Relaxed point defects in K2Pb3I8 (C2/m)

Each is one defect in a periodic cell, named by the atoms that it adds and removes. Nearby atoms may have rearranged, and its site needn't be the most stable one. Unless it was free, the lattice is the bulk crystal's, which may come from another functional.

Tl in place of one Pb atom (I32K8Pb11Tl, charge -1), relaxed in r2SCAN+rVV10:
52
Lattice="2.4419 9.1864 -7.6093 2.4419 -9.1864 -7.6093 -14.7684 0 -7.7102" pbc="T T T"
I -8.879 -0.001 -19.704
I -4.691 0.001 -18.589
K -7.568 -0.001 -16.523
I -10.042 -6.839 -16.126
I -10.025 6.839 -16.137
I -10.18 -2.266 -16.017
I -1.576 -2.334 -16.001
I -10.183 2.264 -16.015
I -1.576 2.329 -15.999
I -5.88 -2.335 -14.54
I -5.881 2.332 -14.543
K -8.561 -4.592 -14.051
K -8.56 4.589 -14.051
K 0.104 -0.011 -13.976
I -11.305 -0.003 -12.256
I -2.717 -4.59 -12.194
I -2.718 4.591 -12.2
I -11.364 -4.617 -12.03
I -11.355 4.612 -12.025
I -2.755 -0.001 -11.943
Pb -4.943 -6.978 -11.464
Pb -13.552 -2.36 -11.481
Pb 3.669 -2.363 -11.458
Pb -4.941 -2.223 -11.466
Pb -4.944 2.221 -11.467
Pb -13.552 2.358 -11.48
Pb 3.666 2.358 -11.456
Pb -4.944 6.976 -11.469
I -7.127 -0.002 -10.987
I 1.477 -4.62 -10.898
I 1.479 4.62 -10.9
I -7.172 -4.59 -10.745
I 1.411 -0.003 -10.68
I -7.172 4.588 -10.743
K -9.991 0.007 -8.961
K -1.327 -4.594 -8.886
K -1.331 4.58 -8.892
I -4.008 -2.339 -8.389
I -4.013 2.331 -8.39
Pb -6.169 -4.594 -7.666
Pb -6.168 4.592 -7.662
Pb 2.437 -0.001 -7.614
Tl 2.43 9.175 -7.617
I -8.314 -2.328 -6.934
I 0.29 -2.268 -6.921
I -8.313 2.33 -6.933
I 0.29 2.264 -6.922
I 0.138 -6.841 -6.8
I 0.144 6.817 -6.808
K -2.321 -0.001 -6.418
I -5.196 -0.002 -4.34
I -1.002 -0.001 -3.244

Tl in place of one Pb atom (I32K8Pb11Tl, charge +1), relaxed in r2SCAN+rVV10:
52
Lattice="2.4419 9.1864 -7.6093 2.4419 -9.1864 -7.6093 -14.7684 0 -7.7102" pbc="T T T"
I -8.832 0.001 -20.019
Pb -11.05 -2.373 -19.089
Pb -11.05 2.365 -19.091
I -4.7 0 -18.639
K -7.459 -0.002 -16.534
I -10.33 -7.083 -15.958
I -1.517 -2.372 -16
I -10.17 -2.259 -16.047
I -10.17 2.255 -16.046
I -1.522 2.362 -15.999
I -10.325 7.068 -15.964
I -5.903 -2.353 -14.54
I -5.904 2.352 -14.544
K -8.55 -4.593 -13.98
K 0.01 -0.007 -13.994
K -8.554 4.589 -13.976
I -2.721 -4.597 -12.206
I -11.381 -0.004 -12.225
I -2.726 4.599 -12.211
I -2.742 -0.003 -11.879
I -11.353 -4.522 -11.847
I -11.354 4.505 -11.833
Pb -4.941 -6.97 -11.471
Pb -4.949 -2.22 -11.467
Pb -4.95 2.217 -11.47
Pb -4.942 6.967 -11.469
I 1.467 -4.524 -11.066
I -7.15 -0.001 -11.054
I 1.468 4.513 -11.075
I -7.168 -4.611 -10.735
I 1.482 -0.003 -10.716
I -7.17 4.608 -10.736
K -1.353 -4.567 -8.953
K -1.352 4.552 -8.961
K -9.909 -0.006 -8.946
I -4.015 -2.346 -8.385
I -4.02 2.335 -8.388
Pb -6.172 -4.598 -7.667
Pb -6.172 4.594 -7.666
Pb 2.433 -0.002 -7.611
Tl 2.439 9.179 -7.606
I 0.439 -7.074 -6.967
I 0.442 7.06 -6.966
I -8.362 -2.362 -6.938
I 0.262 -2.259 -6.877
I 0.264 2.256 -6.869
I -8.363 2.356 -6.94
K -2.44 -0.001 -6.397
I -5.182 -0.003 -4.286
Pb 1.162 -2.373 -3.84
Pb 1.162 2.364 -3.833
I -1.046 -0.003 -2.913

Te in place of one I atom (I31K8Pb12Te, charge -1), loosely relaxed in r2SCAN+rVV10:
52
Lattice="2.4419 9.1864 -7.6093 2.4419 -9.1864 -7.6093 -14.7684 0 -7.7102" pbc="T T T"
Pb -9.838 -0.004 -22.736
Te -8.928 -0.002 -19.855
Pb -10.951 -2.209 -19.183
Pb -10.953 2.2 -19.178
I -4.674 0.003 -18.606
K -7.559 0.003 -16.615
I -10.172 -6.915 -16.045
I -10.149 -2.258 -16.029
I -1.559 -2.339 -15.997
I -10.15 2.257 -16.024
I -1.56 2.33 -15.995
I -10.164 6.912 -16.046
Pb -3.728 -4.59 -15.271
Pb -12.307 0 -15.315
I -5.892 -2.331 -14.547
I -5.887 2.332 -14.547
K -8.585 -4.602 -14.04
K 0.106 -0.009 -13.959
K -8.579 4.602 -14.041
I -2.728 -4.579 -12.2
I -11.328 -0.001 -12.247
I -2.731 4.585 -12.203
I -11.353 -4.597 -11.969
I -11.349 4.584 -11.973
I -2.761 -0.001 -11.943
Pb -4.937 -6.97 -11.467
Pb -4.946 -2.218 -11.468
Pb -4.947 2.221 -11.465
Pb -4.939 6.972 -11.471
I 1.426 -4.632 -11.002
I -7.13 0.002 -10.983
I 1.426 4.625 -11.006
I -7.165 -4.594 -10.745
I 1.411 -0.004 -10.669
I -7.168 4.597 -10.742
K -10.012 0.002 -8.969
K -1.293 -4.606 -8.899
K -1.298 4.596 -8.905
I -3.996 -2.342 -8.389
I -4 2.337 -8.385
Pb -6.167 -4.597 -7.666
I 0.243 -6.931 -6.884
I -8.326 -2.331 -6.943
I 0.298 -2.264 -6.907
I -8.327 2.333 -6.94
I 0.294 2.262 -6.904
I 0.248 6.918 -6.895
K -2.32 -0.002 -6.363
I -5.196 0 -4.338
Pb 1.147 -2.403 -3.782
Pb 1.147 2.398 -3.783
I -1.002 -0.002 -3.141

Te in place of one I atom (I31K8Pb12Te, charge +1), relaxed in r2SCAN+rVV10:
52
Lattice="2.4419 9.1864 -7.6093 2.4419 -9.1864 -7.6093 -14.7684 0 -7.7102" pbc="T T T"
I -8.956 -0.004 -19.786
Te -4.421 0.01 -18.427
K -7.591 -0.027 -16.533
I -9.846 -7 -16.054
I -10.239 -2.304 -16.081
I -1.835 -2.034 -16.039
I -10.196 2.218 -16.015
I -10.262 6.898 -15.955
Pb -3.623 -4.374 -15.373
Pb -12.276 -9.081 -15.308
I -6.026 -2.449 -14.569
I -5.78 2.303 -14.634
K -8.511 4.53 -14.103
K 0.14 0.195 -13.958
K -8.767 -4.512 -13.898
I -7.725 -8.136 -13.23
I -2.606 -4.444 -12.323
I -11.29 -0.061 -12.308
I -2.534 4.487 -12.275
I -2.725 0.011 -11.975
I -11.291 4.655 -11.988
I -11.349 -4.591 -11.706
Pb -4.798 6.927 -11.671
Pb -4.77 -6.98 -11.483
Pb 3.64 -2.388 -11.454
Pb -4.91 -2.193 -11.491
Pb -4.862 2.257 -11.549
Pb -13.421 2.385 -11.544
Pb 3.623 2.384 -11.37
I 1.515 -4.667 -11.038
I -7.076 0.058 -11.036
I 1.444 4.611 -10.931
I -7.06 -4.639 -10.767
I -7.083 4.681 -10.84
I 1.396 -0.014 -10.695
K -9.944 -0.305 -9.142
K -1.232 -4.448 -9.001
K -1.329 4.739 -8.866
I -3.821 -6.794 -8.599
I -3.974 -2.276 -8.436
I -3.964 2.49 -8.43
Pb -6.06 -4.605 -7.715
Pb 2.405 -0.025 -7.631
I -8.249 -2.4 -7.035
I 0.383 -6.762 -6.898
I 0.374 2.355 -6.864
I 0.256 7.103 -6.94
I 0.246 -2.242 -6.828
K -2.288 0.121 -6.447
I -5.035 -0.008 -4.334
Pb 1.177 -2.36 -3.746
I -0.946 0.081 -3.065

Te in place of one I atom (I31K8Pb12Te, charge +3), relaxed in r2SCAN+rVV10:
52
Lattice="2.4419 9.1864 -7.6093 2.4419 -9.1864 -7.6093 -14.7684 0 -7.7102" pbc="T T T"
I -8.668 0.008 -19.716
Pb -11.104 2.499 -18.97
Pb -11.144 -2.402 -18.913
I -4.766 0.069 -18.387
K -7.646 0.053 -16.217
I -10.177 7.032 -15.982
I -10.17 2.336 -15.864
I -1.671 -2.398 -15.838
I -10.285 -2.191 -15.846
I -1.576 2.393 -15.834
I -9.89 -7.034 -15.706
Pb -3.72 -4.611 -15.233
Pb 4.78 -0.034 -15.148
I -5.834 -2.391 -14.591
I -6.018 6.711 -14.362
K 0.186 0.01 -13.929
K -8.596 -4.396 -13.835
K -8.916 4.763 -13.773
Te -8.556 -8.112 -13.288
I -11.396 0.09 -12.164
I -2.7 -4.623 -12.124
I -2.62 4.755 -12.098
I -2.637 -0.043 -11.826
I -11.317 -4.497 -11.726
Pb -4.928 -2.163 -11.535
Pb -13.56 -2.332 -11.437
I -7.078 0.154 -11.44
I -11.363 4.539 -11.415
Pb -4.893 6.867 -11.381
Pb -4.789 -6.851 -11.25
Pb -4.718 2.225 -11.327
I 1.46 -4.498 -10.823
I 1.483 4.603 -10.816
I -7.095 4.485 -10.671
I -7.124 -4.517 -10.629
I 1.475 0.061 -10.615
K -9.731 -0.305 -9.152
K -1.326 4.637 -8.764
K -1.328 -4.526 -8.748
I -3.997 2.243 -8.39
I -4.112 -2.209 -8.341
Pb -6.056 -4.373 -7.618
Pb 2.368 0.082 -7.524
I 0.354 -6.835 -6.752
I 0.231 -2.173 -6.788
I -8.401 2.072 -6.813
I 0.367 6.9 -6.744
I 0.229 2.375 -6.614
K -2.399 0.012 -6.152
I -5.224 -0.008 -4.081
Pb 1.156 2.357 -3.688
I -1.089 0.025 -2.892

Te in place of one I atom (I31K8Pb12Te, atomic moments summing to 0.5 μB), relaxed in r2SCAN+rVV10:
52
Lattice="2.4419 9.1864 -7.6093 2.4419 -9.1864 -7.6093 -14.7684 0 -7.7102" pbc="T T T"
I -8.836 0.004 -19.865
Pb -11.091 -2.373 -19.133
Pb -11.091 2.377 -19.133
Te -4.624 -0.005 -18.591
K -7.565 -0.001 -16.567
I -10.164 -6.918 -16.05
I -10.185 -2.261 -16.042
I -1.625 -2.322 -15.96
I -10.184 2.262 -16.041
I -1.625 2.31 -15.962
I -10.167 6.922 -16.049
Pb -3.741 -4.603 -15.257
Pb -3.74 4.595 -15.255
I -5.891 -2.316 -14.569
I -5.89 2.313 -14.571
K -8.538 -4.578 -14.031
K 0.058 -0.003 -13.965
K -8.537 4.578 -14.032
I -11.326 0.003 -12.261
I -2.649 -4.499 -12.236
I -2.642 4.485 -12.235
I -11.35 -4.59 -11.971
I -11.349 4.59 -11.972
I -2.749 -0.01 -11.901
Pb -4.917 -6.993 -11.469
Pb -4.938 -2.233 -11.472
Pb -4.933 2.218 -11.473
Pb -4.915 6.98 -11.471
I -7.131 -0.004 -11.003
I 1.487 -4.577 -10.946
I 1.488 4.584 -10.943
I -7.154 -4.612 -10.742
I 1.453 0.004 -10.694
I -7.153 4.594 -10.744
K -9.962 -0.001 -8.988
K -1.365 -4.619 -8.912
K -1.365 4.618 -8.911
I -4.01 -2.353 -8.388
I -4.005 2.346 -8.39
Pb 2.419 0.001 -7.614
I 0.279 -6.929 -6.89
I -8.363 -2.298 -6.903
I 0.275 -2.276 -6.891
I -8.367 2.294 -6.902
I 0.271 2.275 -6.89
I 0.28 6.933 -6.893
K -2.375 -0.003 -6.401
I -5.129 -0.005 -4.29
Pb 1.221 -2.378 -3.81
Pb 1.219 2.381 -3.811
I -1 0.001 -3.084
Pb 0.004 0.002 -0.014

Te in place of one I atom (I31K8Pb12Te, charge +2, atomic moments summing to 0.6 μB), relaxed in r2SCAN+rVV10:
52
Lattice="2.4419 9.1864 -7.6093 2.4419 -9.1864 -7.6093 -14.7684 0 -7.7102" pbc="T T T"
I -9.061 -0.176 -19.572
Pb -11.115 2.433 -18.95
I -4.772 0.046 -18.494
K -7.671 -0.039 -16.354
I -1.486 -2.248 -15.957
I -10.138 6.989 -16
I -1.608 2.345 -15.929
I -10.317 -2.245 -15.757
I -10.12 2.331 -15.834
I -10.013 -7.015 -15.707
Pb -3.593 -4.525 -15.234
Pb -12.365 0.095 -15.17
Pb 4.812 -0.112 -15.045
I -5.785 -2.335 -14.581
I -6.008 6.666 -14.413
K -8.495 -4.499 -13.875
K 0.187 0.064 -13.898
K -8.928 4.78 -13.711
Te -8.605 -8.14 -13.341
I -2.692 -4.577 -12.089
I -11.357 0.074 -12.107
I -2.603 4.726 -12.13
I -2.667 -0.029 -11.859
I -11.337 -4.577 -11.847
Pb -4.938 -2.158 -11.521
Pb -4.843 -6.834 -11.43
Pb -13.527 -2.368 -11.438
I -11.447 4.592 -11.434
Pb -4.85 6.907 -11.42
I -7.078 0.167 -11.327
Pb -4.728 2.247 -11.303
Pb 3.466 -2.42 -11.095
I 1.461 4.618 -10.898
I 1.333 -4.684 -10.772
I -7.057 4.553 -10.666
I -7.129 -4.504 -10.646
I 1.364 0.101 -10.516
K -9.744 -0.137 -8.994
K -1.256 4.665 -8.787
K -1.375 -4.563 -8.664
I -3.897 2.29 -8.4
I -4.094 -2.202 -8.322
Pb -6.024 -4.406 -7.646
I -8.109 2.349 -6.984
I 0.238 -2.163 -6.792
I 0.38 -6.882 -6.733
I 0.308 6.869 -6.657
I 0.257 2.382 -6.612
K -2.346 0.037 -6.142
I -5.221 0.051 -4.23
Pb 1.133 2.334 -3.635
I -1.065 -0.038 -2.857

Se in place of one I atom (I31K8Pb12Se, charge -1), relaxed in r2SCAN+rVV10:
52
Lattice="2.4419 9.1864 -7.6093 2.4419 -9.1864 -7.6093 -14.7684 0 -7.7102" pbc="T T T"
Pb -9.787 0.005 -22.598
Se -9.154 0.004 -19.818
Pb -10.961 -2.16 -19.191
Pb -10.963 2.163 -19.186
I -4.677 -0.002 -18.666
K -7.608 0 -16.828
I -10.141 -6.9 -15.986
I -1.542 -2.33 -16.012
I -10.159 -2.234 -16.036
I -10.158 2.238 -16.033
I -1.539 2.332 -16.016
I -10.138 6.906 -15.989
Pb -3.721 -4.562 -15.279
Pb -12.321 0.001 -15.286
Pb -3.722 4.559 -15.277
I -5.888 -2.285 -14.577
I -5.891 2.287 -14.583
K -8.578 -4.539 -14.02
K 0.112 0.001 -13.96
K -8.576 4.547 -14.025
I -2.724 -4.584 -12.208
I -11.332 0.005 -12.221
I -2.721 4.576 -12.208
I -11.343 -4.636 -11.941
I -2.755 -0.004 -11.938
I -11.34 4.631 -11.949
Pb -4.935 -6.963 -11.489
Pb -4.945 -2.219 -11.479
Pb -4.945 2.212 -11.48
Pb -4.936 6.954 -11.489
I 1.43 -4.599 -11.012
I -7.124 -0.004 -10.962
I 1.435 4.603 -11.003
I -7.166 -4.596 -10.741
I -7.166 4.584 -10.743
I 1.377 0.002 -10.65
K -10.001 0.002 -8.95
K -1.279 -4.59 -8.904
K -1.284 4.596 -8.898
I -4 -2.351 -8.39
I -3.998 2.346 -8.391
I -8.33 -2.368 -6.951
I 0.258 -6.925 -6.893
I 0.294 -2.274 -6.867
I 0.297 2.276 -6.867
I -8.331 2.367 -6.949
I 0.261 6.935 -6.901
K -2.302 0 -6.334
I -5.213 -0.004 -4.389
Pb 1.158 -2.418 -3.736
Pb 1.158 2.422 -3.737
I -0.965 0.001 -3.067

Se in place of one I atom (I31K8Pb12Se, charge +1), relaxed in r2SCAN+rVV10:
52
Lattice="2.4419 9.1864 -7.6093 2.4419 -9.1864 -7.6093 -14.7684 0 -7.7102" pbc="T T T"
I -9.001 -0.011 -19.806
Se -4.424 0.124 -18.653
K -7.37 -0.013 -16.701
I -1.519 2.32 -16.227
I -10.128 -2.233 -16.098
I -9.734 -7.057 -15.961
I -1.677 -2.146 -16.021
I -10.098 2.178 -16.049
I -10.277 6.867 -15.987
Pb -3.569 -4.392 -15.357
Pb -12.276 -9.116 -15.306
Pb -12.298 -0.018 -15.345
I -5.941 -2.42 -14.568
I -5.797 2.32 -14.604
K -8.528 4.528 -14.083
K 0.129 0.19 -13.953
K -8.719 -4.46 -13.899
I -7.787 -8.145 -13.263
I -2.629 -4.48 -12.29
I -11.296 -0.047 -12.299
I -2.658 4.638 -12.213
I -2.733 0.036 -11.967
I -11.312 4.652 -11.976
I -11.371 -4.565 -11.775
Pb -4.933 7.047 -11.613
Pb -4.897 -6.975 -11.517
Pb -4.898 -2.19 -11.479
Pb -4.876 2.281 -11.524
Pb -13.421 2.386 -11.504
Pb 3.636 -2.378 -11.432
Pb 3.62 2.398 -11.37
I 1.533 -4.656 -10.985
I -7.061 0.059 -11.031
I 1.43 4.616 -10.955
I -7.12 4.688 -10.794
I -7.114 -4.598 -10.739
I 1.407 0 -10.682
K -9.921 -0.398 -9.187
K -1.279 -4.515 -8.974
K -1.307 4.683 -8.827
I -3.968 -2.3 -8.419
I -3.954 2.432 -8.413
Pb -6.088 -4.591 -7.682
I -8.261 -2.401 -7.007
I 0.377 -6.791 -6.902
I 0.288 -2.242 -6.873
I 0.271 7.09 -6.925
I 0.419 2.344 -6.796
K -2.285 0.085 -6.416
I -5.13 0.031 -4.39
Pb 1.161 -2.355 -3.78
I -0.962 0.095 -3.06

Se in place of one I atom (I31K8Pb12Se, atomic moments summing to 0.7 μB), relaxed in r2SCAN+rVV10:
52
Lattice="2.4419 9.1864 -7.6093 2.4419 -9.1864 -7.6093 -14.7684 0 -7.7102" pbc="T T T"
Pb -9.806 0.002 -22.71
Se -9.14 0.001 -19.823
Pb -10.999 -2.153 -19.171
Pb -11 2.16 -19.164
I -4.727 -0.003 -18.725
K -7.542 0.002 -16.72
I -10.174 -2.238 -16.069
I -10.178 2.237 -16.059
I -10.142 -6.911 -15.998
I -1.533 -2.338 -16.021
I -1.53 2.339 -16.026
I -10.14 6.914 -16
Pb -3.717 -4.561 -15.281
Pb -3.715 4.559 -15.281
I -5.882 -2.295 -14.565
I -5.884 2.296 -14.571
K -8.546 -4.552 -14.02
K 0.057 -0.002 -13.99
K -8.544 4.555 -14.024
I -2.703 -4.59 -12.205
I -11.354 0.003 -12.213
I -2.704 4.591 -12.205
I -11.412 -4.721 -11.984
I -11.419 4.722 -11.996
I -2.752 -0.004 -11.92
Pb -4.937 -6.964 -11.495
Pb -4.943 -2.216 -11.47
Pb -4.944 2.214 -11.474
Pb -4.937 6.96 -11.494
I -7.128 -0.003 -10.984
I 1.547 -4.445 -10.95
I 1.546 4.46 -10.935
I -7.173 -4.594 -10.744
I -7.178 4.589 -10.745
I 1.342 0 -10.643
K -1.307 -4.576 -8.918
K -9.947 0.001 -8.922
K -1.313 4.576 -8.914
I -4.001 -2.35 -8.387
I -4.007 2.347 -8.389
Pb 2.418 -0.001 -7.574
I -8.316 -2.374 -6.956
I -8.32 2.377 -6.955
I 0.277 -6.935 -6.865
I 0.285 6.931 -6.872
I 0.287 -2.278 -6.844
I 0.284 2.276 -6.842
K -2.351 -0.001 -6.364
I -5.203 -0.002 -4.365
Pb 1.179 -2.41 -3.744
Pb 1.178 2.41 -3.747
I -0.961 0.002 -3.061

Se in place of one I atom (I31K8Pb12Se, charge +2, atomic moments summing to 0.7 μB), loosely relaxed in r2SCAN+rVV10:
52
Lattice="2.4419 9.1864 -7.6093 2.4419 -9.1864 -7.6093 -14.7684 0 -7.7102" pbc="T T T"
I -8.93 0.086 -19.806
Pb -11.149 2.279 -18.888
I -4.629 0.151 -18.401
K -7.247 -2.18 -17.818
I -10.018 -6.734 -16.153
I -10.488 -2.765 -16.173
I -1.585 -2.176 -15.927
Se -10.404 1.853 -15.882
I -10.081 7.247 -15.833
I -8.29 0.57 -15.439
Pb -12.268 -8.84 -15.281
Pb -3.856 -4.317 -15.251
Pb -12.265 -0.329 -15.287
K -8.544 4.383 -14.597
I -6.003 -6.56 -14.452
I -6.087 -2.073 -14.515
K 0.094 0.23 -13.971
K -8.78 -4.53 -13.641
I -11.298 4.694 -12.366
I -11.189 -0.175 -12.253
I -2.774 -4.365 -12.229
I -2.543 4.78 -12.062
I -2.665 0.175 -11.766
Pb 3.548 -2.398 -11.704
Pb -13.342 2.335 -11.65
I 1.472 -4.758 -11.545
Pb -4.95 -2.007 -11.464
Pb -4.907 -6.819 -11.441
Pb -4.879 7.16 -11.415
Pb -13.424 -2.417 -11.2
Pb -4.744 2.398 -11.205
I -11.246 -4.786 -11.113
I -7.062 0.294 -11.073
I -7.137 4.709 -10.807
I -7.044 -4.391 -10.577
I 1.393 -0.191 -10.616
I 1.627 4.612 -10.454
K -1.044 -4.479 -9.106
K -9.758 0.131 -8.861
K -1.389 4.653 -8.649
I -3.784 -6.6 -8.424
I -3.856 -2.153 -8.401
I -4.174 2.464 -8.233
Pb -5.813 -4.299 -7.589
I 0.582 2.1 -7.06
I 0.306 7.239 -7.081
I -8.332 -2.426 -6.889
I 0.368 -6.644 -6.683
I 0.311 -2.319 -6.681
K -2.255 0.159 -6.269
I -5.149 0.187 -4.329
I -0.8 0.094 -3.076

Se in place of one I atom (I31K8Pb12Se, charge +3), relaxed in r2SCAN+rVV10:
52
Lattice="2.4419 9.1864 -7.6093 2.4419 -9.1864 -7.6093 -14.7684 0 -7.7102" pbc="T T T"
I -9.089 -0.01 -19.864
K -7.147 -1.959 -17.701
I -4.256 0.044 -17.732
I -6.772 1.753 -17.231
Se -8.972 3.179 -17.081
I -1.462 -2.445 -16.043
I -10.194 -2.258 -15.952
I -1.414 2.516 -15.978
I -10.312 6.928 -15.882
I -10.254 -6.962 -15.842
Pb -3.792 -4.445 -15.197
Pb -12.324 -0.035 -15.122
Pb 4.704 -0.014 -15.138
I -5.878 -2.147 -14.483
K -8.441 -4.59 -14.035
K -0.14 -0.007 -13.951
K -8.667 4.504 -13.941
I -2.648 -4.492 -12.194
I -2.677 4.633 -12.199
I -11.313 -0.055 -12.097
I -11.412 4.683 -11.857
Pb -4.77 -6.847 -11.47
I -11.18 -4.474 -11.483
I -2.58 0.099 -11.479
Pb 3.416 2.29 -11.524
Pb -4.779 6.904 -11.509
Pb -4.911 -2.102 -11.448
Pb 3.452 -2.397 -11.335
Pb -13.543 2.381 -11.308
Pb -4.831 2.198 -11.178
I -7.11 0.107 -10.96
I 1.392 -4.704 -10.873
I 1.432 4.653 -10.939
I -7.041 -4.411 -10.796
I -7.168 4.636 -10.722
I 1.384 0.138 -10.552
K -1.375 -4.36 -8.861
K -9.966 -0.003 -8.808
K -1.305 4.486 -8.814
I -4.099 2.35 -8.266
I -4.218 -2.303 -8.243
Pb -6.128 -4.567 -7.71
I -8.473 -2.501 -6.899
I -8.291 2.344 -6.873
I 0.104 -6.887 -6.844
I 0.444 -2.213 -6.798
I 0.106 6.944 -6.768
I 0.377 2.276 -6.729
K -2.316 0.008 -6.391
I -5.159 0.032 -4.355
Pb 0.997 -2.15 -3.541
I -1.135 0.065 -3.068

As in place of one I atom (AsI31K8Pb12, charge -2), loosely relaxed in r2SCAN+rVV10:
52
Lattice="2.4419 9.1864 -7.6093 2.4419 -9.1864 -7.6093 -14.7684 0 -7.7102" pbc="T T T"
Pb -9.767 0 -22.481
As -8.987 -0.004 -19.832
Pb -10.816 -2.018 -19.247
Pb -10.816 2.011 -19.242
I -4.66 0.004 -18.625
K -7.64 -0.004 -16.803
I -10.15 -6.893 -16.018
I -1.556 -2.338 -16.007
I -10.143 -2.249 -16.015
I -10.139 2.237 -16.004
I -1.556 2.334 -16.006
I -10.145 6.893 -16.022
Pb -3.732 -4.579 -15.274
Pb -12.297 -0.004 -15.321
Pb -3.731 4.579 -15.275
I -5.905 -2.313 -14.564
I -5.903 2.312 -14.569
K -8.616 -4.58 -14.04
K -8.612 4.58 -14.042
K 0.137 -0.009 -13.925
I -2.737 -4.577 -12.201
I -11.328 -0.003 -12.238
I -2.739 4.58 -12.204
I -2.779 0 -11.963
I -11.328 -4.611 -11.944
I -11.326 4.604 -11.949
Pb -4.934 -6.967 -11.477
Pb -4.955 -2.222 -11.477
Pb -4.958 2.224 -11.477
Pb -4.936 6.97 -11.478
I 1.357 -4.67 -11.045
I -7.13 0 -10.954
I 1.359 4.666 -11.047
I -7.165 -4.598 -10.749
I -7.169 4.602 -10.747
I 1.352 -0.013 -10.637
K -10.069 0.002 -8.984
K -1.259 -4.607 -8.889
K -1.259 4.6 -8.895
I -3.988 -2.348 -8.395
I -3.988 2.346 -8.395
I 0.205 -6.937 -6.9
I -8.334 -2.338 -6.945
I 0.299 -2.271 -6.904
I -8.336 2.341 -6.946
I 0.301 2.267 -6.905
I 0.212 6.927 -6.909
K -2.267 -0.001 -6.33
I -5.197 0 -4.354
Pb 1.118 -2.435 -3.745
Pb 1.12 2.431 -3.746
I -0.978 -0.002 -3.144

As in place of one I atom (AsI31K8Pb12), loosely relaxed in r2SCAN+rVV10:
52
Lattice="2.4419 9.1864 -7.6093 2.4419 -9.1864 -7.6093 -14.7684 0 -7.7102" pbc="T T T"
I -8.929 -0.025 -19.888
Pb -11.069 -2.396 -19.149
As -4.345 0.122 -18.514
K -7.345 0.003 -16.744
I -10.078 -6.942 -16.1
I -10.09 -2.248 -16.094
I -10.092 2.196 -16.08
I -1.465 2.334 -16.105
I -1.813 -2.085 -16.049
I -10.226 6.884 -16.041
Pb -12.286 -0.015 -15.349
Pb -3.661 4.544 -15.283
Pb -3.636 -4.328 -15.25
I -5.835 2.292 -14.561
I -6.003 -2.334 -14.505
K -8.501 4.555 -14.071
K -8.623 -4.606 -13.944
K 0.029 0.05 -13.905
I -7.589 -8.115 -13.231
I -2.485 -4.169 -12.317
I -11.276 -0.056 -12.289
I -2.559 4.458 -12.29
I -11.299 4.595 -11.994
I -11.352 -4.612 -11.892
I -2.752 0.131 -11.797
Pb -13.471 2.36 -11.583
Pb -5.028 7.158 -11.637
Pb -4.913 2.375 -11.473
Pb -4.861 -7.137 -11.44
Pb -4.899 -2.151 -11.422
Pb 3.657 2.353 -11.42
I 1.565 -4.639 -10.955
I 1.486 4.579 -10.96
I -7.075 0.115 -10.895
I -7.039 -4.617 -10.768
I 1.457 -0.045 -10.695
I -7.171 4.729 -10.739
K -9.975 -0.137 -9.05
K -1.295 -4.568 -8.991
K -1.384 4.741 -8.972
I -3.963 -2.345 -8.374
I -4.009 2.523 -8.353
I -8.282 -2.403 -7.095
I 0.282 -6.906 -6.902
I 0.296 -2.255 -6.917
I 0.362 2.329 -6.948
I 0.241 6.989 -6.912
K -2.326 0.089 -6.486
I -4.968 -0.067 -4.237
Pb 1.204 -2.384 -3.826
I -0.953 0.028 -3.137
Pb -0.003 0.024 -0.048

As in place of one I atom (AsI31K8Pb12, charge +2), loosely relaxed in r2SCAN+rVV10:
52
Lattice="2.4419 9.1864 -7.6093 2.4419 -9.1864 -7.6093 -14.7684 0 -7.7102" pbc="T T T"
I -8.643 0.064 -19.962
I -4.839 0.049 -18.703
As -9.156 1.354 -17.75
I -9.687 -0.904 -16.269
I -10.263 -6.916 -16.09
I -10.055 7.145 -15.994
I -1.719 -2.368 -15.941
I -1.709 2.412 -15.894
K -4.213 0.003 -15.363
I -6.223 -2.601 -14.572
I -6.236 2.591 -14.6
K 0.041 -0.053 -14.067
K -8.664 -4.873 -13.862
K -8.631 4.861 -13.917
I -11.487 -0.054 -12.297
I -2.796 -4.6 -12.239
I -2.774 4.67 -12.198
I -2.908 0.024 -12.116
I -11.462 4.536 -11.933
Pb 3.259 2.246 -11.597
I -11.322 -5.067 -11.522
Pb -5.089 -2.255 -11.542
Pb -5.089 2.305 -11.527
Pb -5.039 7.018 -11.482
Pb -5.005 -6.951 -11.415
Pb 3.629 -2.36 -11.408
Pb -13.476 -2.552 -11.3
I -7.234 0.02 -11.262
I 1.533 -4.484 -10.773
I -7.247 -4.565 -10.702
I 1.234 -0.1 -10.705
I -7.278 4.619 -10.727
I 1.883 4.397 -9.937
K -9.887 0.146 -9.121
K -1.546 -4.458 -9.019
K -1.519 4.625 -8.925
I -4.149 -2.248 -8.468
I -4.122 2.295 -8.464
Pb 2.278 -9.116 -7.746
Pb -6.322 4.482 -7.652
Pb -6.321 -4.458 -7.625
Pb 2.016 -0.001 -7.553
I 0.092 -6.976 -7.361
I -8.374 -2.15 -6.937
I -8.361 2.21 -6.879
I 0.235 -2.347 -6.787
I -0.035 2.23 -6.803
I 0.315 6.861 -6.781
K -2.664 -0.043 -6.322
I -5.219 0.021 -4.016
Pb 1.114 2.356 -3.789
I -0.966 -0.289 -3.136
